Relaxed structures: amorphous SiO2/HfO2 with an oxide layer of 50% Tc and 50% Zr

Each slab has the added oxide between SiO2 below and HfO2 above. Learned potentials melted, quenched and relaxed it. DFT then relaxed only its middle, for up to 12 steps.

A slab (Hf24O118Si24Tc4Zr4), relaxed in r2SCAN:
174
Lattice="10.5 0 0 0 10.5 0 0 0 31" pbc="T T F"
O 7.592 0.254 5.37
O 5.003 0.852 5.36
O 8.409 8.034 5.375
O 2.281 0.068 5.646
O 10.147 10.115 5.596
O 7.334 5.437 5.747
O 4.732 4.597 5.81
O 6.743 2.852 5.915
Si 8.635 9.6 5.897
Si 6.46 1.243 6.03
O 3.147 2.494 6.113
O 2.041 4.934 6.083
Si 3.574 0.929 6.158
O 9.927 5.965 6.18
Si 8.407 6.592 6.205
Si 6.264 4.363 6.365
Si 3.355 4.049 6.498
Si 0.918 10.482 6.544
Si 0.693 5.272 6.951
O 0.814 1.424 7.267
O 8.428 9.501 7.506
O 3.861 0.274 7.634
O 6.341 0.931 7.622
O 0.218 3.897 7.616
O 7.872 6.981 7.697
O 0.94 9.397 7.748
O 5.873 8.886 7.813
O 6.105 4.55 7.997
O 3.555 4.084 8.124
O 1.153 6.205 8.179
Si 7.405 8.448 8.202
Si 5.293 10.36 8.275
Si 0.314 2.493 8.357
O 9.287 2.164 8.75
Si 4.897 4.13 9.037
Si 0.67 9.452 9.358
Si 0.94 6.391 9.746
O 1.173 2.573 9.755
O 5.292 2.781 9.819
O 7.558 8.424 9.818
O 9.819 10.285 9.764
O 0.602 7.952 9.937
O 5.132 10.355 9.856
Si 9.06 1.206 10.039
O 4.708 5.404 10.024
O 1.918 10.129 10.139
O 7.481 1.252 10.292
O 2.247 5.707 10.415
O 10.283 5.628 10.604
Si 6.396 2.293 10.93
Si 3.658 5.883 11.176
Si 7.16 8.025 11.336
O 9.747 1.871 11.354
Si 0.775 2.415 11.35
O 6.461 6.588 11.492
Si 5.214 10.355 11.47
O 6.98 3.598 11.654
Si 2.202 10.3 11.732
O 3.479 7.38 11.827
O 6.24 9.213 11.948
O 5.635 1.333 11.987
O 1.698 1.305 12.088
Si 0.237 5.308 12.146
O 3.758 10.139 12.074
O 0.84 3.804 12.19
O 8.479 7.899 12.325
O 4.135 4.984 12.446
O 1.541 9.069 12.577
Zr 6.107 5.029 12.71
O 1.212 6.432 12.802
Si 2.294 7.656 12.948
O 9.39 5.448 13.053
Si 8.525 6.744 13.455
O 7.143 6.224 14.063
O 5.9 3.569 14.331
O 2.852 7.659 14.46
O 2.623 0.33 14.582
O 7.026 1.171 14.814
O 9.251 7.555 14.786
Tc 6 2.29 15.511
O 4.339 1.821 15.713
O 9.98 5.125 16.113
Tc 2.794 0.274 16.23
O 7.189 8.937 16.202
Tc 8.398 7.791 16.339
O 4.299 9.573 16.318
Zr 3.295 7.649 16.43
O 4.837 6.485 16.696
O 1.775 9.436 16.681
O 1.658 1.53 16.76
O 6.642 3.265 16.855
O 7.684 6.383 16.97
O 1.551 6.596 16.996
O 6.167 0.848 17.29
Tc 0.498 5.255 17.447
O 1.671 3.979 17.53
O 9.575 8.376 17.467
O 3.737 0.8 18.168
O 9.798 3.587 18.295
Zr 5.914 5.958 18.289
Hf 5.182 9.751 18.273
O 9.55 0.693 18.414
Zr 0.532 2.06 18.439
O 4.802 4.173 18.419
O 3.467 8.267 18.417
Hf 5.763 2.291 18.624
O 10.147 5.907 18.833
O 5.939 7.909 18.898
Hf 10.34 9.279 19.272
O 1.289 0.165 19.496
O 7.437 2.883 19.551
O 7.559 5.77 19.616
O 6.427 0.317 19.684
O 1.988 2.796 19.799
O 2.494 6.014 19.873
Hf 8.339 1.118 20.071
Hf 3.562 4.25 20.059
Hf 8.923 4.36 20.076
Hf 3.114 0.823 20.206
O 8.653 9.561 20.2
O 4.497 2.393 20.279
Hf 3.939 7.675 20.349
O 4.282 9.744 20.32
O 5.021 5.776 20.376
O 0.355 7.861 20.481
O 9.941 2.293 20.588
O 0.077 4.706 21.266
Hf 1.251 6.4 21.434
Hf 6.763 6.253 21.543
Hf 6.861 9.471 21.501
O 5.499 7.938 21.645
Hf 1.07 2.889 21.673
O 2.615 4.332 21.922
O 7.922 4.616 21.895
O 2.725 7.712 21.92
O 7.825 0.743 21.967
O 2.338 1.222 21.954
O 7.955 7.827 21.964
O 1.388 2.679 23.621
O 6.637 2.683 23.632
O 1.385 6.183 23.625
O 6.633 6.185 23.637
O 1.384 9.674 23.621
O 6.631 9.678 23.633
O 3.917 2.679 23.822
O 9.164 2.68 23.826
O 3.916 6.179 23.819
O 9.162 6.18 23.826
O 3.913 9.676 23.827
O 9.16 9.676 23.83
Hf 2.804 0.927 24.104
Hf 8.052 0.928 24.115
Hf 2.802 4.428 24.103
Hf 8.049 4.429 24.118
Hf 2.799 7.927 24.106
Hf 8.046 7.928 24.12
Hf 0.142 2.676 25.209
Hf 5.387 2.677 25.215
Hf 0.136 6.177 25.211
Hf 5.381 6.178 25.219
Hf 0.14 9.674 25.21
Hf 5.385 9.676 25.219
O 1.435 0.925 25.575
O 4.24 0.929 25.638
O 6.682 0.93 25.587
O 9.495 0.928 25.638
O 1.435 4.424 25.578
O 4.238 4.43 25.635
O 6.681 4.425 25.593
O 9.494 4.431 25.64
O 1.435 7.93 25.585
O 4.238 7.924 25.638
O 6.681 7.932 25.598
O 9.493 7.925 25.642

A slab (Hf24O118Si24Tc4Zr4), relaxed in r2SCAN:
174
Lattice="10.5 0 0 0 10.5 0 0 0 31" pbc="T T F"
O 1.678 7.81 5.232
O 2.26 10.498 5.464
O 1.025 2.388 5.674
O 1.518 5.007 5.729
O 9.948 6.637 5.697
O 4.038 8.484 5.884
O 7.526 5.428 6.003
Si 1.042 6.544 6.013
Si 2.509 8.99 5.99
Si 2.102 1.363 6.339
O 3.497 2.172 6.329
O 5.747 3.474 6.404
Si 0.705 3.779 6.449
O 9.637 4.157 6.422
O 5.216 6.1 6.364
O 5.687 0.768 6.489
Si 9.001 5.64 6.551
Si 4.978 2.168 6.944
Si 6.244 4.941 6.85
Si 4.938 7.596 6.892
O 6.199 8.6 7.164
O 2.074 9.091 7.542
O 1.365 6.654 7.612
Si 6.011 10.142 7.631
O 1.629 1.094 7.888
O 8.922 6.267 8.043
O 0.963 3.523 8.051
O 7.383 0.137 8.299
O 9.574 1.588 8.348
O 4.189 7.248 8.26
O 6.573 4.87 8.457
Si 1.471 7.997 8.538
O 4.911 2.234 8.587
Si 0.591 2.062 8.691
O 4.709 10.22 8.656
O 10.448 8.305 8.964
Si 8.236 1.189 9.166
Si 9.493 7.05 9.332
O 7.49 2.587 9.369
Si 4.611 1.008 9.621
Si 7.001 4.045 9.791
Si 3.883 7.343 9.85
O 2.335 7.813 9.881
O 10.356 5.981 10.238
O 0.637 2.14 10.305
O 8.333 7.688 10.276
O 8.603 0.437 10.527
O 3.274 1.129 10.528
O 4.078 5.914 10.538
O 5.809 0.882 10.701
O 8.186 4.709 10.656
O 4.763 8.359 10.746
O 5.777 3.943 10.819
O 3.245 3.614 11.256
Si 4.468 4.646 11.433
Si 9.52 5.22 11.407
Si 3.197 2.12 11.838
Si 0.356 2.399 11.882
Si 8.272 7.784 11.903
Si 8.63 0.348 12.125
O 10.309 3.947 12.069
Si 5.732 0.789 12.316
O 6.728 7.651 12.331
Si 5.251 8.319 12.297
O 9.084 6.443 12.443
O 8.805 9.246 12.457
O 9.838 1.334 12.57
O 1.778 2.056 12.614
O 7.274 0.995 12.791
O 4.513 1.789 12.775
O 5.297 9.836 12.823
O 4.681 4.898 13.002
O 4.282 7.539 13.302
Hf 4.397 6.054 14.568
O 6.496 6.751 14.847
O 2.676 4.594 14.942
O 6.21 0.061 15.537
O 3.19 7.018 15.855
O 2.066 2.213 15.984
O 5.572 4.968 16.093
Tc 2.189 3.847 16.427
Tc 7.079 6.18 16.389
O 8.845 6.198 16.411
O 0.648 4.57 16.846
Tc 5.643 0.284 17.084
O 4.075 9.876 17.109
O 4.431 1.763 17.431
O 3.557 4.33 17.399
O 6.57 7.351 17.448
Hf 2.75 8.072 17.396
O 1.538 9.791 17.389
O 6.812 1.851 17.539
O 9.154 0.072 17.609
O 7.372 4.694 17.633
Zr 5.565 3.537 17.765
Zr 2.605 0.813 18.187
Hf 9.412 4.943 18.173
O 6.548 9.858 18.165
O 2.034 2.728 18.433
O 9.457 2.961 18.391
O 1.048 7.536 18.44
O 4.08 7.615 18.685
Zr 10.357 9.418 18.657
Hf 8.282 1.257 18.945
O 8.882 7.015 19.198
O 0.711 0.632 19.469
O 5.746 3.61 19.65
O 0.302 4.99 19.59
Zr 0.592 2.782 19.776
O 3.371 0.285 19.882
O 8.719 10.073 19.995
O 6.23 6.329 20.057
O 8.429 4.785 20.173
O 2.773 5.727 20.22
O 6.577 1.061 20.316
Hf 1.062 6.884 20.469
Tc 7.849 6.565 20.581
Hf 4.257 7.112 20.619
O 0.055 8.668 20.75
O 9.447 2 20.784
O 2.564 8.208 21.085
Hf 5.825 2.619 21.394
O 7.63 8.129 21.36
O 4.962 8.804 21.465
O 3.955 3.116 21.64
O 0.952 3.434 21.642
Hf 9.969 10.468 21.597
Hf 3.132 10.049 21.695
Hf 6.536 10.024 21.698
Hf 2.757 4.588 21.91
Hf 9.309 3.945 21.981
O 1.328 0.471 22.216
O 7.574 3.22 22.181
O 8.435 5.922 22.222
O 4.883 0.738 22.256
O 4.368 5.932 22.27
O 1.071 6.006 22.277
O 8.173 0.403 22.415
O 2.874 4.68 23.94
O 6.377 4.68 23.942
O 9.877 4.682 23.944
O 2.876 9.93 23.929
O 6.373 9.932 23.93
O 9.877 9.935 23.928
O 2.875 1.956 24.124
O 6.375 1.957 24.127
O 9.876 1.961 24.125
O 2.876 7.204 24.135
O 6.377 7.205 24.133
O 9.876 7.207 24.123
Hf 1.125 0.842 24.411
Hf 4.624 0.84 24.41
Hf 8.126 0.843 24.41
Hf 1.125 6.09 24.424
Hf 4.626 6.09 24.425
Hf 8.127 6.089 24.425
Hf 2.876 3.422 25.52
Hf 6.376 3.422 25.522
Hf 9.876 3.423 25.523
Hf 2.876 8.678 25.516
Hf 6.377 8.679 25.516
Hf 9.877 8.677 25.511
O 1.125 2.273 25.942
O 4.624 2.274 25.94
O 8.126 2.273 25.944
O 1.127 4.716 25.896
O 4.624 4.715 25.894
O 8.125 4.715 25.898
O 1.121 7.528 25.946
O 4.626 7.529 25.948
O 8.13 7.529 25.945
O 1.125 9.968 25.882
O 4.624 9.969 25.883
O 8.122 9.968 25.879

A slab (Hf24O118Si24Tc4Zr4), relaxed in r2SCAN:
174
Lattice="10.5 0 0 0 10.5 0 0 0 31" pbc="T T F"
O 5.72 2.302 5.319
O 0.426 2.668 5.253
O 3.056 2.138 5.376
O 8.345 2.953 5.406
O 6.562 4.777 5.884
Si 6.883 3.196 6.014
Si 9.728 3.36 6.114
Si 4.426 1.811 6.167
Si 1.737 2.535 6.209
O 10.031 4.957 6.239
O 4.343 6.039 6.208
O 3.531 8.483 6.287
O 1.696 6.511 6.387
O 4.562 0.267 6.543
Si 3.181 6.99 6.789
Si 5.746 5.693 6.933
O 1.871 3.975 6.978
Si 0.891 5.282 7.079
O 1.403 1.349 7.285
O 6.633 6.939 7.421
Si 4.098 9.515 7.41
O 4.299 2.592 7.59
O 6.863 2.815 7.609
O 9.836 2.84 7.668
O 9.449 0.381 8.143
Si 0.095 1.511 8.241
O 5.412 4.876 8.294
O 5.341 8.984 8.299
Si 5.512 3.273 8.409
O 3.284 7.019 8.423
O 7.892 8.933 8.471
O 0.522 5.616 8.618
Si 6.588 8.017 8.625
O 2.936 9.624 8.561
Si 8.549 10.191 9.291
Si 2.721 8.231 9.397
O 0.688 2.023 9.635
O 7.296 0.633 9.73
O 1.193 7.838 9.815
O 5.654 2.718 9.915
O 6.25 7.2 9.985
Si 0.732 6.287 10.062
O 9.471 10.008 10.63
Si 6.677 1.748 10.695
O 3.627 8.23 10.692
O 9.783 6.241 10.815
O 1.881 5.514 10.898
Si 1.352 1.876 11.099
O 4.535 5.176 11.176
O 1.59 0.226 11.266
O 7.939 2.67 11.293
O 2.508 3.018 11.266
Si 5.749 6.334 11.289
Si 3.011 4.598 11.635
O 7.234 5.74 11.75
Si 0.018 0.031 11.804
O 6.04 1.212 12.031
O 10.456 1.707 12.038
Si 8.792 6.109 12.081
Si 3.965 8.38 12.253
O 5.258 7.384 12.42
O 4.298 9.922 12.543
O 9.29 4.667 12.837
Tc 8.247 3.215 13.001
O 8.987 7.301 13.101
O 10.309 9.598 13.074
Si 5.423 0.326 13.248
O 2.92 4.697 13.23
O 2.728 7.96 13.169
O 6.798 3.692 13.637
O 6.599 9.888 13.815
O 8.836 2.114 14.08
Si 9.671 8.449 14.081
O 4.846 1.358 14.324
O 1.977 2.422 14.259
Si 2.096 4.015 14.499
O 0.754 4.846 14.775
O 0.442 7.804 14.882
O 8.536 9.032 15.021
Zr 2.505 8.404 15.068
O 4.786 8.565 15.166
Tc 6.555 8.796 15.427
O 2.596 10.305 15.504
Zr 3.353 1.619 15.568
O 5.199 5.547 15.824
O 6.984 7.214 15.8
O 3.044 3.948 15.855
O 2.606 6.538 15.915
O 10.48 0.357 16.093
Zr 0.421 5.916 16.467
O 6.601 9.717 16.813
Tc 3.933 5.601 16.9
O 9.709 4.388 17.018
O 1.266 8.707 17.239
O 9.464 7.022 17.307
O 4.327 1.562 17.351
Tc 0.416 10.166 17.54
O 4.265 6.912 17.909
O 4.312 4.281 18.056
O 1.695 5.654 18.081
O 1.591 0.773 18.318
O 6.947 3.106 18.282
O 9.418 9.762 18.347
Hf 8.81 3.771 18.564
Hf 5.125 2.618 18.726
O 9.506 1.962 18.816
Hf 8.798 7.278 19.082
O 7.347 8.498 19.47
O 7.897 5.505 19.639
O 10.493 4.389 19.957
Zr 1.6 5.751 20.031
O 0.053 7.222 20.105
O 3.695 9.696 20.136
O 0.544 9.839 20.163
Hf 2.288 0.589 20.302
Hf 9.466 0.731 20.299
O 3.353 2.311 20.25
O 3.546 5.267 20.295
O 7.401 0.453 20.442
O 5.673 2.763 20.879
O 0.7 1.705 21.111
Hf 7.154 9.007 21.348
Hf 3.862 3.865 21.532
O 2.158 7.38 21.453
O 8.751 2.237 21.618
Hf 7.274 5.83 21.553
O 8.448 7.425 21.599
O 5.661 7.595 21.559
Hf 0.385 8.542 21.635
Hf 3.817 8.489 21.641
Hf 10.46 3.45 21.706
Hf 6.856 1.64 21.902
O 1.836 4.427 22.046
O 9.123 9.879 22.067
O 8.884 4.802 22.217
O 5.537 4.899 22.221
O 2.071 9.902 22.165
O 5.648 10.319 22.208
O 0.233 3.453 23.795
O 3.735 3.453 23.792
O 7.243 3.451 23.795
O 0.233 8.704 23.784
O 3.734 8.705 23.785
O 7.238 8.7 23.787
O 0.233 0.731 23.979
O 3.737 0.731 23.981
O 7.236 0.728 23.976
O 0.231 5.979 23.987
O 3.732 5.978 23.988
O 7.235 5.977 23.988
Hf 1.981 4.864 24.278
Hf 5.484 4.866 24.279
Hf 8.983 4.86 24.282
Hf 1.983 10.117 24.265
Hf 5.485 10.114 24.269
Hf 8.984 10.111 24.265
Hf 0.233 2.196 25.375
Hf 3.736 2.2 25.374
Hf 7.237 2.193 25.374
Hf 0.232 7.452 25.371
Hf 3.731 7.453 25.371
Hf 7.234 7.45 25.374
O 1.985 3.491 25.749
O 5.483 3.492 25.749
O 1.98 8.744 25.737
O 5.48 8.746 25.743
O 8.984 8.743 25.743
O 1.984 1.05 25.794
O 5.488 1.049 25.797
O 8.982 1.045 25.795
O 8.984 3.488 25.757
O 1.981 6.303 25.802
O 5.483 6.305 25.801
O 8.981 6.301 25.804

A slab (Hf24O118Si24Tc4Zr4), relaxed in r2SCAN:
174
Lattice="10.5 0 0 0 10.5 0 0 0 31" pbc="T T F"
O 8.34 2.939 5.239
O 9.342 5.638 5.478
O 2.795 9.296 5.669
O 4.373 0.968 5.827
O 0.444 3.66 5.837
O 0.24 7.899 5.802
Si 9.357 4.074 5.925
O 2.63 5.498 5.943
O 7.881 7.636 6.199
O 5.598 9.187 6.249
Si 9.432 7.019 6.346
O 2.979 3.093 6.444
O 5.832 3.13 6.367
Si 4.148 9.952 6.374
O 5.072 6.774 6.537
Si 1.552 8.604 6.542
Si 7.42 2.819 6.647
Si 1.805 4.212 6.569
Si 4.413 2.364 6.675
Si 6.339 7.835 6.813
Si 3.541 6.37 6.992
O 8.438 3.956 7.323
O 2.469 7.542 7.406
O 0.802 9.751 7.405
O 7.462 1.465 7.58
O 9.897 6.681 7.886
O 1.189 4.68 8.025
O 3.784 10.035 7.967
O 4.423 2.023 8.264
O 3.766 5.393 8.266
O 6.7 7.83 8.391
Si 0.62 0.262 8.645
O 9.77 1.144 8.631
O 1.883 1.278 8.645
Si 3.447 0.871 8.828
Si 0.252 5.694 8.886
Si 8.202 1.289 9.035
O 6.55 4.792 9.407
Si 4.905 5.143 9.539
O 7.818 10.262 9.479
O 9.483 4.875 9.572
Si 6.821 8.97 9.595
O 5.385 9.641 9.696
O 7.973 2.606 9.926
O 1.118 6.54 9.915
Si 8.025 4.257 10.047
O 0.605 9.948 10.087
O 4.812 6.567 10.296
O 3.608 0.681 10.431
O 4.286 4.024 10.536
Si 4.427 9.916 10.951
O 7.038 8.301 11.053
O 3.452 8.636 11.165
Si 1.216 6.559 11.52
Si 4.046 7.172 11.571
O 8.147 4.554 11.655
Si 0.451 9.605 11.653
O 2.752 6.257 11.951
O 0.906 8.06 12.024
Si 4.19 3.511 12.082
O 0.259 5.418 12.111
O 9.409 9.535 12.191
O 2.959 2.516 12.277
O 5.379 9.993 12.274
O 5.614 2.63 12.4
O 8.743 6.938 12.463
Si 6.263 8.615 12.475
Si 9.18 5.393 12.594
O 5.173 7.424 12.719
O 1.311 10.443 12.738
O 4.297 4.646 13.236
Si 8.895 8.359 13.202
O 7.367 8.743 13.636
Zr 1.922 1.851 13.885
O 9.204 4.924 14.124
O 0.027 2.167 14.191
Tc 5.848 2.388 14.204
O 1.797 3.971 14.254
O 2.646 7.482 14.389
O 6.768 1.022 14.472
O 9.914 8.158 14.459
Zr 1.533 9.062 14.53
Hf 3.025 5.477 14.592
O 4.258 2.153 14.798
O 6.601 3.665 14.992
O 2.335 0.233 15.105
Zr 10.392 3.809 15.328
O 5.602 6.99 15.626
O 1.152 5.758 15.93
O 1.737 2.663 16.338
Hf 10.108 7.025 16.302
O 3.661 5.058 16.409
O 0.826 8.711 16.442
O 8.068 7.615 16.749
O 9.432 2.766 16.771
O 9.382 5.274 16.915
Tc 6.506 6.872 17.029
O 3.942 1.25 17.394
O 6.768 5.226 17.419
Tc 2.354 1.71 17.635
O 3.054 7.579 17.593
Hf 2.418 5.814 17.709
O 1.371 0.331 18.026
Hf 8.528 3.856 18.086
O 6.659 2.711 18.296
O 0.479 6.982 18.264
O 5.681 7.638 18.34
Hf 1.673 8.791 18.359
O 2.283 2.717 19.034
O 9.191 2.67 19.557
O 2.976 5.726 19.648
O 8.613 5.52 19.651
O 8.509 8.733 19.669
O 3.188 9.104 19.759
Tc 6.184 2.194 19.888
O 4.494 1.983 20
Hf 9.77 7.221 20.007
O 0.68 8.821 20.124
O 6.879 0.694 20.295
Hf 4.636 7.511 20.294
O 5.85 6.027 20.778
O 6.569 3.421 21.002
O 5.815 8.828 21.032
O 1.104 0.833 21.178
Hf 9.917 2.208 21.293
O 1.085 3.521 21.327
O 0.521 6.419 21.287
Hf 7.691 9.319 21.317
Zr 2.694 2.165 21.385
Hf 7.592 5.422 21.428
Hf 2.118 9.44 21.448
Hf 2.128 5.384 21.466
O 8.493 7.316 21.81
O 3.282 7.394 21.847
O 3.497 0.349 21.948
O 8.916 0.429 21.897
O 3.57 3.891 21.95
O 8.886 3.861 21.979
O 2.282 2.117 23.567
O 7.534 2.117 23.557
O 2.284 5.616 23.569
O 7.535 5.617 23.557
O 2.282 9.119 23.568
O 7.533 9.118 23.558
O 4.808 2.113 23.763
O 10.061 2.114 23.758
O 4.809 5.612 23.761
O 10.062 5.614 23.756
O 4.808 9.113 23.763
O 10.06 9.113 23.759
Hf 8.947 0.363 24.043
Hf 8.947 3.864 24.042
Hf 8.948 7.363 24.042
Hf 3.695 0.363 24.055
Hf 3.695 3.862 24.054
Hf 3.697 7.363 24.053
Hf 6.284 2.112 25.144
Hf 1.03 5.612 25.15
Hf 6.284 5.612 25.143
Hf 6.284 9.112 25.145
Hf 1.03 2.112 25.15
Hf 1.03 9.112 25.15
O 2.325 0.366 25.527
O 7.577 0.365 25.515
O 2.325 3.863 25.526
O 7.577 3.865 25.513
O 2.325 7.365 25.524
O 7.576 7.364 25.512
O 5.138 0.362 25.576
O 10.384 0.363 25.57
O 5.137 3.863 25.575
O 10.383 3.864 25.572
O 5.137 7.362 25.575
O 10.383 7.362 25.572

A slab (Hf24O118Si24Tc4Zr4), relaxed in r2SCAN:
174
Lattice="10.5 0 0 0 10.5 0 0 0 31" pbc="T T F"
O 6.88 1.986 5.343
O 9.453 3.037 5.333
O 0.9 5.006 5.436
O 8.8 5.603 5.557
O 7.811 8.13 5.578
O 8.746 0.333 5.716
O 3.539 5.602 5.734
O 6.226 5.941 5.836
Si 8.409 1.913 5.919
O 1.839 7.519 5.947
O 4.389 0.881 5.995
O 4.967 3.49 6.042
Si 9.922 4.499 5.953
Si 2.026 5.938 6.2
Si 7.684 6.596 6.179
O 2.057 10.131 6.247
Si 5.539 1.998 6.266
O 10.185 8.838 6.266
Si 8.664 9.329 6.326
Si 4.941 5.082 6.353
Si 1.22 8.806 6.69
Si 3.386 0.126 7.037
O 8.416 2.32 7.49
O 10.035 4.465 7.582
O 3.985 9.291 7.723
O 5.978 1.661 7.812
O 1.813 5.718 7.801
O 7.998 6.759 7.794
O 8.048 9.364 7.846
O 4.933 5.23 7.956
O 3.024 1.074 8.28
O 1.264 8.725 8.311
O 1.68 3.224 8.379
Si 0.859 4.606 8.496
O 5.887 7.891 8.505
Si 7.259 2.281 8.605
Si 7.469 8.053 8.646
Si 4.512 8.521 9.024
Si 2.797 2.381 9.165
O 6.76 3.715 9.175
Si 5.268 4.347 9.259
O 4.171 3.177 9.392
O 3.571 7.3 9.546
O 10.127 10.425 9.503
Si 0.721 9.242 9.722
O 7.863 1.413 9.807
O 0.495 4.908 10.042
O 7.798 8.165 10.227
O 4.82 9.458 10.321
Si 9.165 0.781 10.506
O 5.149 5.345 10.518
O 2.22 2.029 10.612
O 0.064 8.013 10.556
O 1.933 9.779 10.659
Si 3.936 6.368 10.838
O 10.093 1.902 11.199
O 2.669 5.524 11.33
Si 1.143 5.05 11.532
O 8.578 10.298 11.636
Si 7.87 8.853 11.705
Si 1.099 2.115 11.762
Si 4.838 8.947 11.874
O 4.438 7.381 11.98
Si 10.49 7.723 12.157
O 1.122 3.636 12.332
Si 2.063 9.909 12.283
O 0.348 6.168 12.395
O 6.394 9.002 12.364
O 8.935 8.001 12.641
O 3.641 9.737 12.665
O 1.502 0.873 12.754
O 1.079 8.723 12.873
O 6.069 1.227 12.99
O 8.024 4.753 14.017
O 3.872 6.295 14.48
Tc 6.34 1.104 14.634
O 7.576 10.262 14.79
O 0.073 2.399 14.995
O 6.923 7.103 15.01
O 7.393 2.353 15.107
O 4.865 2.207 15.308
O 9.306 6.731 15.324
O 10.234 10.155 15.252
Tc 7.574 5.55 15.402
O 5.152 10.287 15.393
Hf 8.615 8.661 15.701
O 6.186 4.653 16.041
Tc 0.034 1.151 16.104
Tc 3.523 6.54 16.086
O 1.887 7.05 16.198
O 4.514 7.838 16.686
O 3.741 4.991 16.898
O 1.537 1.165 17.003
Hf 5.135 3.052 17.03
O 8.466 5.115 16.987
O 9.207 1.389 17.152
Zr 10.246 6.368 17.159
O 9.841 8.382 17.173
O 7.183 8.726 17.15
Hf 5.408 9.773 17.236
O 1.006 4.865 17.434
O 6.127 1.265 17.495
O 3.698 2.828 18.474
O 3.755 9.937 18.616
O 6.208 3.477 18.798
O 8.958 6.577 18.92
O 1.022 6.856 18.947
O 8.735 3.111 19.048
Hf 2.222 4.899 19.006
O 6.386 6.605 19.04
O 3.498 6.657 18.979
O 8.778 10.12 19.049
Zr 7.698 1.319 19.115
O 6.312 9.922 19.135
O 1.188 10.046 19.093
Hf 2.305 1.302 19.165
O 1.225 2.997 19.179
Zr 7.704 4.9 19.295
Hf 7.699 8.327 19.27
Hf 2.408 8.369 19.38
Hf 4.998 3.091 20.431
Zr 10.217 3.077 20.527
O 3.871 4.716 20.477
Hf 4.983 6.541 20.472
Hf 10.234 10.117 20.53
O 3.841 1.314 20.561
Hf 10.278 6.625 20.57
Hf 4.98 10.088 20.577
O 9.137 1.346 20.759
O 6.415 1.422 20.819
O 9.122 4.897 20.792
O 1.18 4.971 20.836
O 9.143 8.333 20.755
O 3.871 8.392 20.78
O 1.173 1.27 20.964
O 6.391 4.818 20.968
O 1.192 8.322 21.016
O 6.426 8.304 20.983
O 0.025 3.09 22.622
O 5.276 3.095 22.63
O 0.024 6.594 22.622
O 5.276 6.595 22.629
O 0.026 10.095 22.626
O 5.277 10.098 22.63
O 2.556 3.097 22.817
O 7.805 3.097 22.824
O 2.555 6.595 22.822
O 7.805 6.598 22.829
O 2.557 10.094 22.821
O 7.807 10.1 22.824
Hf 1.442 1.345 23.103
Hf 6.691 1.348 23.113
Hf 1.443 4.843 23.104
Hf 6.693 4.847 23.114
Hf 1.443 8.345 23.106
Hf 6.694 8.349 23.112
Hf 4.027 3.095 24.213
Hf 9.281 3.095 24.211
Hf 4.03 6.594 24.214
Hf 9.283 6.595 24.214
Hf 4.029 10.095 24.213
Hf 9.28 10.097 24.213
O 0.079 1.346 24.582
O 2.884 1.347 24.629
O 5.327 1.345 24.59
O 8.136 1.348 24.638
O 0.079 4.843 24.579
O 2.884 4.845 24.634
O 5.328 4.846 24.588
O 8.138 4.846 24.64
O 0.079 8.34 24.582
O 2.885 8.346 24.635
O 5.327 8.345 24.585
O 8.137 8.351 24.639
